Relaxed surfaces of CoSi2W4 (Cmmm)

Miller indices refer to the conventional cell with roughly a = 8.0 Å, b = 4.8 Å, c = 4.9 Å. A slab's termination, or an adsorbate's site, needn't be the most stable one. Unless it was free, the lattice is the bulk crystal's, which may come from another functional.

A (001) slab with CoSi2 beyond the crystal's formula (Co3Si6W8), relaxed in r2SCAN:
17
Lattice="4.6719 0 0 -2.1875 4.1281 0 0 0 24.6272" pbc="T T F"
Si 2.336 0 7.559
Si -1.094 2.064 7.559
Co 1.242 2.064 7.649
W 0 0 8.475
W 2.388 1.375 9.946
W 0.097 2.753 9.946
W 0 0 10.994
Si 2.336 0 12.314
Si -1.094 2.064 12.314
Co 1.242 2.064 12.314
W 0 0 13.634
W 2.388 1.375 14.681
W 0.097 2.753 14.681
W 0 0 16.152
Co 1.242 2.064 16.978
Si 2.336 0 17.068
Si -1.094 2.064 17.068

A (001) slab with Si6 beyond the crystal's formula (Co4Si14W16), relaxed in r2SCAN:
34
Lattice="4.818 0 0 0 8.0058 0 0 0 24.6272" pbc="T T F"
Si 1.226 1.911 7.548
Si 3.592 1.911 7.548
Si 1.226 6.095 7.548
Si 3.592 6.095 7.548
Co 2.409 0 7.619
Si 0 4.003 7.617
W 2.409 4.003 8.419
W 0 0 8.522
W 0 2.653 9.945
W 0 5.353 9.945
W 2.409 1.337 9.955
W 2.409 6.669 9.955
W 0 0 11.015
W 2.409 4.003 10.993
Co 2.409 0 12.314
Si 1.208 2.009 12.314
Si 3.61 2.009 12.314
Co 0 4.003 12.314
Si 1.208 5.996 12.314
Si 3.61 5.996 12.314
W 0 0 13.613
W 2.409 4.003 13.634
W 2.409 1.337 14.673
W 0 2.653 14.683
W 0 5.353 14.683
W 2.409 6.669 14.673
W 0 0 16.106
W 2.409 4.003 16.208
Co 2.409 0 17.008
Si 0 4.003 17.01
Si 1.226 1.911 17.08
Si 3.592 1.911 17.08
Si 1.226 6.095 17.08
Si 3.592 6.095 17.08
